Relaxed surfaces of MnO2 (I4/m)

Miller indices refer to the conventional cell with roughly a = 9.7 Å, c = 2.9 Å. A slab's termination, or an adsorbate's site, needn't be the most stable one. Unless it was free, the lattice is the bulk crystal's, which may come from another functional.

A (110) slab with H2O added as an adsorbate (2 H, 16 Mn and 33 O atoms), relaxed in r2SCAN+U with the first 14 atoms held:
51
Lattice="5.7253 0 0 1.4313 6.8709 0 0 0 27.3629" pbc="T T F"
O 2.857 4.379 5.936
O 5.72 4.38 5.936
Mn 1.426 3.721 6.84
Mn 4.288 3.721 6.84
O 2.857 2.624 7.517
O 5.72 2.623 7.517
O 1.425 0.383 8.024
O 4.288 0.383 8.024
O 1.425 4.916 8.209
O 4.288 4.916 8.209
Mn 2.856 1.336 8.842
Mn 5.719 1.336 8.842
Mn 2.856 5.721 9.148
Mn 5.719 5.721 9.148
O 1.424 2.13 9.774
O 4.287 2.13 9.774
O 1.425 6.625 9.98
O 4.288 6.625 9.98
O 2.855 4.342 10.435
O 5.718 4.341 10.434
Mn 1.424 3.379 11.186
Mn 4.286 3.379 11.186
O 2.855 2.498 12.079
O 5.718 2.496 12.078
O 1.421 4.419 12.786
O 4.289 4.419 12.784
Mn 2.855 3.545 13.679
Mn 5.718 3.537 13.677
O 1.428 2.588 14.446
O 4.281 2.593 14.446
O 2.855 0.309 14.899
O 5.718 0.315 14.902
O 2.858 4.82 15.065
O 5.72 4.814 15.067
Mn 1.45 1.223 15.749
Mn 4.254 1.23 15.75
Mn 1.422 5.627 15.977
Mn 4.291 5.587 16.011
O 2.848 2.019 16.7
O 5.715 2.007 16.668
O 5.716 6.538 16.842
O 2.858 6.526 16.853
O 1.409 4.275 17.294
O 4.321 4.269 17.32
Mn 5.79 3.214 17.982
Mn 2.831 3.405 18.182
O 4.317 2.413 18.966
O 1.366 2.578 18.974
H 3.177 5.449 19.169
O 2.893 4.599 19.534
H 4.373 2.588 19.915

A (110) slab with H2O added as an adsorbate (2 H, 16 Mn and 33 O atoms), relaxed in r2SCAN+U with the first 14 atoms held:
51
Lattice="5.7253 0 0 1.4313 6.8709 0 0 0 27.3629" pbc="T T F"
O 2.857 4.379 5.936
O 5.72 4.38 5.936
Mn 1.426 3.721 6.84
Mn 4.288 3.721 6.84
O 2.857 2.624 7.517
O 5.72 2.623 7.517
O 1.425 0.383 8.024
O 4.288 0.383 8.024
O 1.425 4.916 8.209
O 4.288 4.916 8.209
Mn 2.856 1.336 8.842
Mn 5.719 1.336 8.842
Mn 2.856 5.721 9.148
Mn 5.719 5.721 9.148
O 1.425 2.126 9.778
O 4.288 2.126 9.778
O 1.425 6.624 9.981
O 4.288 6.624 9.981
O 2.857 4.339 10.427
O 5.719 4.338 10.426
Mn 1.426 3.381 11.185
Mn 4.288 3.381 11.184
O 2.857 2.513 12.091
O 5.719 2.511 12.09
O 1.424 4.445 12.765
O 4.289 4.446 12.764
Mn 2.857 3.591 13.675
Mn 5.719 3.586 13.671
O 1.427 2.661 14.477
O 4.286 2.665 14.47
O 2.851 0.405 14.898
O 5.725 0.4 14.901
O 2.856 4.903 15.02
O 5.72 4.909 15.011
Mn 1.439 1.29 15.766
Mn 4.275 1.287 15.756
Mn 1.42 5.666 15.966
Mn 4.293 5.656 15.968
O 5.716 2.033 16.709
O 2.861 2.061 16.745
O 5.717 6.586 16.83
O 2.859 6.572 16.856
O 1.403 4.332 17.235
O 4.313 4.335 17.234
Mn 5.725 3.282 18.002
Mn 2.85 3.398 18.085
H 2.85 5.794 18.784
O 1.404 2.662 18.945
O 4.309 2.734 18.99
O 2.798 5.008 19.362
H 3.598 5.003 19.903

A (110) slab with NH3 added as an adsorbate (3 H, 16 Mn, 1 N and 32 O atoms), relaxed in r2SCAN+U with the first 14 atoms held:
52
Lattice="5.7253 0 0 1.4313 6.8709 0 0 0 27.3629" pbc="T T F"
O 2.857 4.379 5.936
O 5.72 4.38 5.936
Mn 1.426 3.721 6.84
Mn 4.288 3.721 6.84
O 2.857 2.624 7.517
O 5.72 2.623 7.517
O 1.425 0.383 8.024
O 4.288 0.383 8.024
O 1.425 4.916 8.209
O 4.288 4.916 8.209
Mn 2.856 1.336 8.842
Mn 5.719 1.336 8.842
Mn 2.856 5.721 9.148
Mn 5.719 5.721 9.148
O 1.423 2.133 9.771
O 4.286 2.133 9.771
O 1.425 6.626 9.98
O 4.288 6.626 9.98
O 2.855 4.343 10.439
O 5.718 4.343 10.439
Mn 1.423 3.376 11.187
Mn 4.286 3.376 11.187
O 2.855 2.484 12.071
O 5.718 2.486 12.072
O 1.424 4.401 12.796
O 4.284 4.4 12.796
Mn 2.855 3.51 13.679
Mn 5.717 3.514 13.681
O 1.42 2.556 14.44
O 4.288 2.553 14.441
O 2.854 0.279 14.903
O 5.713 0.281 14.898
O 2.857 4.776 15.076
O 5.717 4.773 15.083
Mn 1.404 1.188 15.742
Mn 4.299 1.186 15.745
Mn 1.426 5.559 16.006
Mn 4.283 5.567 16.009
O 2.85 1.965 16.667
O 5.712 1.992 16.701
O 2.85 6.508 16.848
O 5.722 6.498 16.859
O 1.449 4.262 17.32
O 4.256 4.268 17.331
Mn 2.853 3.154 18.007
Mn 5.713 3.284 18.128
O 1.453 2.537 18.978
O 4.251 2.533 18.978
H 6.302 5.507 19.224
N 5.718 4.743 19.556
H 4.781 5.099 19.699
H 6.086 4.362 20.419

A (110) slab with NH3 added as an adsorbate (3 H, 16 Mn, 1 N and 32 O atoms), relaxed in r2SCAN+U with the first 14 atoms held:
52
Lattice="5.7253 0 0 1.4313 6.8709 0 0 0 27.3629" pbc="T T F"
O 2.857 4.379 5.936
O 5.72 4.38 5.936
Mn 1.426 3.721 6.84
Mn 4.288 3.721 6.84
O 2.857 2.624 7.517
O 5.72 2.623 7.517
O 1.425 0.383 8.024
O 4.288 0.383 8.024
O 1.425 4.916 8.209
O 4.288 4.916 8.209
Mn 2.856 1.336 8.842
Mn 5.719 1.336 8.842
Mn 2.856 5.721 9.148
Mn 5.719 5.721 9.148
O 1.424 2.131 9.772
O 4.286 2.131 9.772
O 1.425 6.625 9.98
O 4.288 6.625 9.98
O 2.856 4.34 10.436
O 5.719 4.34 10.436
Mn 1.424 3.375 11.188
Mn 4.288 3.375 11.188
O 2.856 2.488 12.078
O 5.719 2.49 12.078
O 1.426 4.409 12.788
O 4.286 4.408 12.789
Mn 2.857 3.526 13.679
Mn 5.719 3.531 13.682
O 1.423 2.586 14.457
O 4.289 2.582 14.459
O 2.857 0.31 14.909
O 5.717 0.314 14.902
O 2.861 4.813 15.055
O 5.72 4.811 15.06
Mn 1.407 1.214 15.756
Mn 4.303 1.212 15.759
Mn 1.431 5.583 15.993
Mn 4.286 5.594 15.994
O 2.853 1.975 16.693
O 5.715 2 16.727
O 2.854 6.522 16.849
O 5.728 6.509 16.861
O 1.447 4.269 17.289
O 4.263 4.277 17.3
Mn 2.856 3.187 18.016
Mn 5.715 3.327 18.124
O 1.451 2.598 18.998
O 4.258 2.594 18.997
H 6.227 5.634 19.079
N 5.715 4.852 19.486
H 4.768 5.161 19.672
H 6.159 4.54 20.343

A (110) slab with NH3 added as an adsorbate (3 H, 16 Mn, 1 N and 32 O atoms), relaxed in r2SCAN+U with the first 14 atoms held:
52
Lattice="5.7253 0 0 1.4313 6.8709 0 0 0 27.3629" pbc="T T F"
O 2.857 4.379 5.936
O 5.72 4.38 5.936
Mn 1.426 3.721 6.84
Mn 4.288 3.721 6.84
O 2.857 2.624 7.517
O 5.72 2.623 7.517
O 1.425 0.383 8.024
O 4.288 0.383 8.024
O 1.425 4.916 8.209
O 4.288 4.916 8.209
Mn 2.856 1.336 8.842
Mn 5.719 1.336 8.842
Mn 2.856 5.721 9.148
Mn 5.719 5.721 9.148
O 1.425 2.127 9.778
O 4.288 2.127 9.778
O 1.425 6.624 9.981
O 4.288 6.624 9.981
O 2.856 4.338 10.427
O 5.719 4.339 10.427
Mn 1.425 3.381 11.184
Mn 4.288 3.381 11.185
O 2.856 2.51 12.088
O 5.719 2.512 12.089
O 1.426 4.444 12.767
O 4.286 4.443 12.768
Mn 2.856 3.58 13.672
Mn 5.719 3.585 13.675
O 1.423 2.654 14.467
O 4.29 2.651 14.469
O 2.859 0.383 14.898
O 5.716 0.385 14.893
O 2.856 4.888 15.026
O 5.719 4.887 15.032
Mn 1.408 1.276 15.753
Mn 4.305 1.278 15.756
Mn 1.429 5.648 15.974
Mn 4.283 5.658 15.972
O 2.857 2.024 16.702
O 5.719 2.052 16.733
O 2.852 6.58 16.834
O 5.723 6.57 16.848
O 1.449 4.332 17.26
O 4.262 4.334 17.262
Mn 2.856 3.261 17.999
Mn 5.717 3.404 18.111
H 5.743 5.826 18.887
O 1.455 2.693 18.993
O 4.257 2.685 18.991
N 5.717 4.962 19.429
H 4.877 4.932 19.995
H 6.53 4.9 20.03

A (110) slab (16 Mn and 32 O atoms), relaxed in r2SCAN+U with the first 14 atoms held:
48
Lattice="5.7253 0 0 1.4313 6.8709 0 0 0 27.3629" pbc="T T F"
O 2.857 4.379 5.936
O 5.72 4.38 5.936
Mn 1.426 3.721 6.84
Mn 4.288 3.721 6.84
O 2.857 2.624 7.517
O 5.72 2.623 7.517
O 1.425 0.383 8.024
O 4.288 0.383 8.024
O 1.425 4.916 8.209
O 4.288 4.916 8.209
Mn 2.856 1.336 8.842
Mn 5.719 1.336 8.842
Mn 2.856 5.721 9.148
Mn 5.719 5.721 9.148
O 1.425 2.132 9.773
O 4.288 2.132 9.773
O 1.425 6.625 9.98
O 4.288 6.625 9.98
O 2.856 4.344 10.435
O 5.719 4.344 10.435
Mn 1.425 3.379 11.185
Mn 4.288 3.379 11.185
O 2.857 2.497 12.073
O 5.719 2.497 12.073
O 1.425 4.416 12.789
O 4.288 4.416 12.789
Mn 2.856 3.534 13.678
Mn 5.719 3.534 13.678
O 1.425 2.572 14.433
O 4.288 2.572 14.432
O 2.857 0.295 14.884
O 5.719 0.294 14.884
O 2.856 4.787 15.084
O 5.719 4.787 15.084
Mn 1.425 1.195 15.72
Mn 4.288 1.195 15.72
Mn 1.425 5.579 16.015
Mn 4.288 5.579 16.015
O 2.857 1.995 16.663
O 5.72 1.995 16.663
O 2.856 6.53 16.838
O 5.719 6.53 16.838
O 1.425 4.292 17.339
O 4.288 4.292 17.338
Mn 2.856 3.2 18.024
Mn 5.719 3.2 18.024
O 1.425 2.55 18.934
O 4.288 2.549 18.933
